Relaxed structures: NaSb3O4Br2

In NaSb3O4Br2, every Sb atom was replaced by P or As. Each began in the structure of NaSb3O4Br2, and the atoms and the lattice relaxed within its symmetry.

NaSb3O4Br2 (Amm2), relaxed in PBEsol (our DFT code):
{"group": "Amm2", "cell": {"a": 5.377, "b": 5.386, "c": 12.218}, "sites": [["Br", "2a", 0, 0, 0.3561], ["Br", "2b", 0.5, 0, 0.8673], ["Na", "2a", 0, 0, 0.9997], ["O", "8f", 0.2591, 0.2401, 0.6137], ["Sb", "2a", 0, 0, 0.6977], ["Sb", "2b", 0.5, 0, 0.1989], ["Sb", "2b", 0.5, 0, 0.5241]]}

NaSb3O4Br2 (Amm2), relaxed in r2SCAN (our DFT code):
{"group": "Amm2", "cell": {"a": 5.384, "b": 5.396, "c": 12.502}, "sites": [["Br", "2a", 0, 0, 0.36], ["Br", "2b", 0.5, 0, 0.8707], ["Na", "2a", 0, 0, 0.998], ["O", "8f", 0.2599, 0.2391, 0.6137], ["Sb", "2a", 0, 0, 0.6943], ["Sb", "2b", 0.5, 0, 0.1951], ["Sb", "2b", 0.5, 0, 0.5256]]}

NaSb3O4Br2 (Amm2), relaxed in PBEsol+D3(BJ) (Quantum ESPRESSO):
{"group": "Amm2", "cell": {"a": 5.346, "b": 5.353, "c": 11.841}, "sites": [["Br", "2a", 0, 0, 0.3591], ["Br", "2b", 0.5, 0, 0.868], ["Na", "2a", 0, 0, 0.9974], ["O", "8f", 0.2582, 0.2411, 0.6131], ["Sb", "2a", 0, 0, 0.7], ["Sb", "2b", 0.5, 0, 0.2014], ["Sb", "2b", 0.5, 0, 0.5199]]}

NaSb3O4Br2 (Amm2), relaxed in LDA (SIESTA):
{"group": "Amm2", "cell": {"a": 5.385, "b": 5.393, "c": 11.908}, "sites": [["Br", "2a", 0, 0, 0.3571], ["Br", "2b", 0.5, 0, 0.8666], ["Na", "2a", 0, 0, 0.0046], ["O", "8f", 0.2567, 0.2426, 0.6119], ["Sb", "2a", 0, 0, 0.7012], ["Sb", "2b", 0.5, 0, 0.2019], ["Sb", "2b", 0.5, 0, 0.5192]]}

NaP3O4Br2 (Amm2), unstable to distortion according to a learned potential, relaxed in PBEsol (our DFT code):
{"group": "Amm2", "cell": {"a": 4.85, "b": 4.908, "c": 12.175}, "sites": [["Br", "2a", 0, 0, 0.3294], ["Br", "2b", 0.5, 0, 0.8539], ["Na", "2a", 0, 0, 0.9797], ["O", "8f", 0.2611, 0.2331, 0.6211], ["P", "2a", 0, 0, 0.6901], ["P", "2b", 0.5, 0, 0.2012], ["P", "2b", 0.5, 0, 0.5597]]}

NaP3O4Br2 (Amm2), unstable to distortion according to a learned potential, relaxed in r2SCAN (our DFT code):
{"group": "Amm2", "cell": {"a": 4.862, "b": 4.945, "c": 12.336}, "sites": [["Br", "2a", 0, 0, 0.3314], ["Br", "2b", 0.5, 0, 0.8584], ["Na", "2a", 0, 0, 0.9783], ["O", "8f", 0.2616, 0.2306, 0.6209], ["P", "2a", 0, 0, 0.6873], ["P", "2b", 0.5, 0, 0.1992], ["P", "2b", 0.5, 0, 0.5601]]}

NaP3O4Br2 (Amm2), unstable to distortion according to a learned potential, relaxed in PBEsol+D3(BJ) (Quantum ESPRESSO):
{"group": "Amm2", "cell": {"a": 4.829, "b": 4.877, "c": 11.7}, "sites": [["Br", "2a", 0, 0, 0.336], ["Br", "2b", 0.5, 0, 0.8564], ["Na", "2a", 0, 0, 0.979], ["O", "8f", 0.2603, 0.2341, 0.6196], ["P", "2a", 0, 0, 0.6909], ["P", "2b", 0.5, 0, 0.203], ["P", "2b", 0.5, 0, 0.5547]]}

NaP3O4Br2 (Amm2), unstable to distortion according to a learned potential, relaxed in LDA (SIESTA) (doubtful: it relaxed to a cell whose proportions differ from the given one's by over 8%):
{"group": "Amm2", "cell": {"a": 4.849, "b": 4.902, "c": 11.583}, "sites": [["Br", "2a", 0, 0, 0.337], ["Br", "2b", 0.5, 0, 0.8562], ["Na", "2a", 0, 0, 0.9822], ["O", "8f", 0.2593, 0.2345, 0.6184], ["P", "2a", 0, 0, 0.6914], ["P", "2b", 0.5, 0, 0.2062], ["P", "2b", 0.5, 0, 0.5519]]}

NaAs3O4Br2 (Amm2), unstable to distortion according to a learned potential, relaxed in PBEsol (our DFT code):
{"group": "Amm2", "cell": {"a": 5.09, "b": 5.103, "c": 11.994}, "sites": [["As", "2a", 0, 0, 0.6949], ["As", "2b", 0.5, 0, 0.1977], ["As", "2b", 0.5, 0, 0.5421], ["Br", "2a", 0, 0, 0.3431], ["Br", "2b", 0.5, 0, 0.8615], ["Na", "2a", 0, 0, 0.9895], ["O", "8f", 0.2595, 0.239, 0.6174]]}

NaAs3O4Br2 (Amm2), unstable to distortion according to a learned potential, relaxed in r2SCAN (our DFT code):
{"group": "Amm2", "cell": {"a": 5.1, "b": 5.118, "c": 12.189}, "sites": [["As", "2a", 0, 0, 0.6922], ["As", "2b", 0.5, 0, 0.1946], ["As", "2b", 0.5, 0, 0.5432], ["Br", "2a", 0, 0, 0.3461], ["Br", "2b", 0.5, 0, 0.8648], ["Na", "2a", 0, 0, 0.988], ["O", "8f", 0.2605, 0.2377, 0.6174]]}

NaAs3O4Br2 (Amm2), unstable to distortion according to a learned potential, relaxed in PBEsol+D3(BJ) (Quantum ESPRESSO):
{"group": "Amm2", "cell": {"a": 5.075, "b": 5.083, "c": 11.6}, "sites": [["As", "2a", 0, 0, 0.6968], ["As", "2b", 0.5, 0, 0.1997], ["As", "2b", 0.5, 0, 0.5366], ["Br", "2a", 0, 0, 0.3486], ["Br", "2b", 0.5, 0, 0.8633], ["Na", "2a", 0, 0, 0.9882], ["O", "8f", 0.2584, 0.2404, 0.6163]]}

NaAs3O4Br2 (Amm2), unstable to distortion according to a learned potential, relaxed in LDA (SIESTA):
{"group": "Amm2", "cell": {"a": 5.099, "b": 5.107, "c": 11.579}, "sites": [["As", "2a", 0, 0, 0.6979], ["As", "2b", 0.5, 0, 0.201], ["As", "2b", 0.5, 0, 0.5352], ["Br", "2a", 0, 0, 0.3481], ["Br", "2b", 0.5, 0, 0.8624], ["Na", "2a", 0, 0, 0.9928], ["O", "8f", 0.257, 0.242, 0.6153]]}

NaAs3O4Br2 (Amm2), held on the lattice of NaSb3O4Br2, relaxed in HSE06 (our DFT code):
{"group": "Amm2", "cell": {"a": 5.369, "b": 5.381, "c": 12.553}, "sites": [["As", "2a", 0, 0, 0.6873], ["As", "2b", 0.5, 0, 0.188], ["As", "2b", 0.5, 0, 0.5523], ["Br", "2a", 0, 0, 0.3291], ["Br", "2b", 0.5, 0, 0.8698], ["Na", "2a", 0, 0, 0.9897], ["O", "8f", 0.268, 0.2291, 0.6205]]}

NaAs3O4Br2 (Amm2), held on the lattice of NaSb3O4Br2, relaxed in PBEsol (our DFT code):
{"group": "Amm2", "cell": {"a": 5.377, "b": 5.386, "c": 12.218}, "sites": [["As", "2a", 0, 0, 0.6901], ["As", "2b", 0.5, 0, 0.1912], ["As", "2b", 0.5, 0, 0.549], ["Br", "2a", 0, 0, 0.3302], ["Br", "2b", 0.5, 0, 0.8652], ["Na", "2a", 0, 0, 0.9955], ["O", "8f", 0.2659, 0.2315, 0.6193]]}

NaAs3O4Br2 (Amm2), held on the lattice of NaSb3O4Br2, relaxed in r2SCAN (our DFT code):
{"group": "Amm2", "cell": {"a": 5.384, "b": 5.396, "c": 12.503}, "sites": [["As", "2a", 0, 0, 0.6874], ["As", "2b", 0.5, 0, 0.1883], ["As", "2b", 0.5, 0, 0.5506], ["Br", "2a", 0, 0, 0.3328], ["Br", "2b", 0.5, 0, 0.8695], ["Na", "2a", 0, 0, 0.9917], ["O", "8f", 0.2669, 0.2302, 0.6195]]}

NaAs3O4Br2 (Amm2), held on the lattice of NaSb3O4Br2, relaxed in PBEsol+D3(BJ) (Quantum ESPRESSO):
{"group": "Amm2", "cell": {"a": 5.346, "b": 5.353, "c": 11.842}, "sites": [["As", "2a", 0, 0, 0.6916], ["As", "2b", 0.5, 0, 0.1931], ["As", "2b", 0.5, 0, 0.5437], ["Br", "2a", 0, 0, 0.3384], ["Br", "2b", 0.5, 0, 0.8659], ["Na", "2a", 0, 0, 0.9934], ["O", "8f", 0.264, 0.2336, 0.6181]]}

NaAs3O4Br2 (Amm2), held on the lattice of NaSb3O4Br2, relaxed in LDA (SIESTA):
{"group": "Amm2", "cell": {"a": 5.385, "b": 5.393, "c": 11.909}, "sites": [["As", "2a", 0, 0, 0.6932], ["As", "2b", 0.5, 0, 0.1947], ["As", "2b", 0.5, 0, 0.5436], ["Br", "2a", 0, 0, 0.3329], ["Br", "2b", 0.5, 0, 0.8625], ["Na", "2a", 0, 0, 0.003], ["O", "8f", 0.2631, 0.2347, 0.6171]]}
